Relaxed surfaces of SrCuB3As (I4/mmm)

Miller indices refer to the conventional cell with roughly a = 4.2 Å, c = 18.3 Å. A slab's termination, or an adsorbate's site, needn't be the most stable one. Unless it was free, the lattice is the bulk crystal's, which may come from another functional.

A (001) slab (8 As, 24 B, 8 Cu and 8 Sr atoms), relaxed in r2SCAN:
48
Lattice="5.9664 0 0 0 5.9664 0 0 0 33.8121" pbc="T T F"
Cu 4.475 1.492 8.313
Cu 4.475 4.475 8.313
As 2.829 0 8.94
As 0.154 2.983 8.94
Sr 0.063 0 10.328
Sr 2.92 2.983 10.328
B 3.009 0 11.061
B 5.94 2.983 11.061
B 2.099 0.888 12.295
B 3.873 0.887 12.306
B 0.884 2.096 12.295
B 5.076 2.096 12.306
B 0.884 3.871 12.295
B 5.076 3.871 12.306
B 2.099 5.079 12.295
B 3.873 5.079 12.306
B 2.979 0 13.521
B 0.004 2.983 13.521
Sr 0 0 14.324
Sr 2.983 2.983 14.324
As 2.98 0 15.6
As 0.004 2.983 15.6
Cu 1.492 1.492 16.909
Cu 4.475 1.492 16.903
Cu 1.492 4.475 16.909
Cu 4.475 4.475 16.903
As 5.963 0 18.212
As 2.987 2.983 18.212
Sr 2.983 0 19.488
Sr 0 2.983 19.488
B 5.963 0 20.292
B 2.987 2.983 20.292
B 0.89 0.887 21.506
B 5.082 0.888 21.517
B 2.093 2.096 21.506
B 3.867 2.096 21.517
B 2.093 3.871 21.506
B 3.867 3.871 21.517
B 0.89 5.079 21.506
B 5.082 5.079 21.517
B 0.026 0 22.751
B 2.957 2.983 22.751
Sr 3.046 0 23.484
Sr 5.903 2.983 23.484
As 5.812 0 24.872
As 3.137 2.983 24.872
Cu 1.492 1.492 25.499
Cu 1.492 4.475 25.499

A (001) slab (8 As, 24 B, 8 Cu and 8 Sr atoms), relaxed in r2SCAN with the first 24 atoms held:
48
Lattice="4.2189 0 0 0 8.4377 0 0 0 32.5036" pbc="T T F"
B 0 0 12.215
B 0 4.219 12.215
Sr 2.109 2.109 13.017
Sr 2.109 6.328 13.017
As 0 0 14.289
As 0 4.219 14.289
Cu 2.109 0 15.598
Cu 0 2.109 15.598
Cu 2.109 4.219 15.598
Cu 0 6.328 15.598
As 2.109 2.109 16.906
As 2.109 6.328 16.906
Sr 0 0 18.178
Sr 0 4.219 18.178
B 2.109 2.109 18.98
B 2.109 6.328 18.98
B 2.109 0.852 20.201
B 0.852 2.109 20.201
B 3.367 2.109 20.201
B 2.109 3.367 20.201
B 2.109 5.07 20.201
B 0.852 6.328 20.201
B 3.367 6.328 20.201
B 2.109 7.586 20.201
As 0 0 7.739
As 0 4.219 7.741
Sr 2.109 2.109 8.789
Sr 2.109 6.329 8.789
B 0 0 9.749
B 0 4.219 9.75
B 1.258 0 11.003
B 2.961 0 11.003
B 0 1.258 11.003
B 0 2.961 11.003
B 1.258 4.219 11.004
B 2.961 4.219 11.004
B 0 5.477 11.003
B 0 7.18 11.003
B 2.109 2.116 21.437
B 2.109 6.321 21.437
Sr 0 0 22.072
Sr 0 4.219 22.146
As 2.109 2.082 23.554
As 2.109 6.356 23.554
Cu 2.109 4.219 24.288
Cu 0 1.249 24.624
Cu 0 7.189 24.624
Cu 2.109 0 24.743

A (114) slab (10 As, 30 B, 10 Cu and 10 Sr atoms), relaxed in r2SCAN:
60
Lattice="5.9664 0 0 2.9832 10.9704 0 0 0 26.5896" pbc="T T F"
As 5.966 6.599 7.692
B 5.966 0.905 7.883
Sr 2.983 1.484 8.01
B 3.799 10.502 7.995
B 8.134 10.502 7.995
Sr 2.983 7.739 8.313
As 5.966 2.804 8.546
Cu 1.311 4.798 8.58
Cu 4.655 4.798 8.58
B 5.089 9.788 8.776
B 6.843 9.788 8.776
B 5.966 8.275 8.915
B 5.966 10.374 10.193
As 2.983 4.955 10.278
B 5.078 8.872 10.307
B 6.855 8.872 10.307
Cu 1.347 3.089 10.645
Cu 4.62 3.089 10.645
Sr 5.966 0.088 10.704
Sr 5.966 6.132 10.991
As 2.983 1.234 11.213
B 3.869 8.231 11.317
B 8.064 8.231 11.317
B 2.983 6.72 11.384
B 2.983 8.762 12.737
As 5.966 3.285 12.756
B 2.095 7.25 12.795
B 3.871 7.25 12.795
Sr 5.966 9.445 13.153
Cu 1.626 1.429 13.295
Cu 4.341 1.429 13.295
Sr 2.983 4.383 13.436
B 5.078 6.579 13.795
B 6.855 6.579 13.795
As 2.983 10.543 13.834
B 5.966 5.067 13.853
B 5.966 7.109 15.206
B 5.08 5.597 15.273
B 6.852 5.597 15.273
As 2.983 1.624 15.377
Sr 2.983 7.697 15.599
Sr 5.966 2.77 15.886
Cu 4.33 10.74 15.944
Cu 7.603 10.74 15.944
B 2.095 4.957 16.282
B 3.872 4.957 16.282
As 5.966 8.873 16.312
B 2.983 3.455 16.397
B 2.983 5.553 17.674
B 2.106 4.04 17.814
B 3.86 4.04 17.814
As 5.966 0.054 18.043
Cu 4.294 9.03 18.009
Cu 7.638 9.03 18.009
Sr 5.966 6.089 18.277
Sr 2.983 1.375 18.579
B 5.151 3.326 18.594
B 6.782 3.326 18.594
B 5.966 1.953 18.706
As 2.983 7.229 18.898

A (116) slab (10 As, 30 B, 10 Cu and 10 Sr atoms), relaxed in r2SCAN with the first 20 atoms held:
60
Lattice="5.9664 0 0 0 12.8393 0 0 0 25.6148" pbc="T T F"
B 2.983 10.247 11.285
Sr 2.983 1.813 11.406
B 2.094 11.743 11.498
B 3.873 11.743 11.498
As 0 6.681 11.978
Cu 1.492 4.703 12.135
Cu 4.475 4.703 12.135
As 0 2.725 12.293
B 2.094 10.502 12.773
B 3.873 10.502 12.773
Sr 2.983 7.593 12.865
B 2.983 11.998 12.986
B 0 8.168 13.424
Sr 0 12.573 13.545
B 0.889 9.663 13.637
B 5.077 9.663 13.637
As 2.983 4.601 14.117
Cu 1.492 2.623 14.274
Cu 4.475 2.623 14.274
As 2.983 0.646 14.432
As 0 10.83 7.648
As 0 6.696 8
Cu 1.194 8.793 8.254
Cu 4.772 8.793 8.254
Sr 2.983 11.864 8.448
B 2.173 1.82 8.704
B 3.793 1.82 8.704
B 2.983 3.202 8.919
Sr 0 3.755 9.009
B 0 12.262 9.151
B 0.875 0.953 9.314
B 5.091 0.953 9.314
As 2.983 8.751 9.832
Cu 1.457 6.791 9.929
Cu 4.51 6.791 9.929
As 2.983 4.876 10.067
B 0.889 12.575 10.63
B 5.077 12.575 10.63
B 0 1.226 10.827
Sr 0 9.738 10.809
B 0.884 8.445 14.91
B 5.082 8.445 14.91
Sr 0 5.572 14.957
B 0 9.958 15.121
B 2.983 6.151 15.588
B 2.096 7.629 15.77
B 3.87 7.629 15.77
Sr 2.983 10.473 15.845
Cu 1.298 0.553 16.137
Cu 4.669 0.553 16.137
As 0 2.545 16.375
As 0 11.398 16.648
B 2.111 6.452 17.105
B 3.855 6.452 17.105
Sr 2.983 3.691 17.252
B 2.983 7.989 17.252
B 0 4.217 17.519
B 0.815 5.586 17.72
B 5.151 5.586 17.72
Sr 0 8.339 17.824
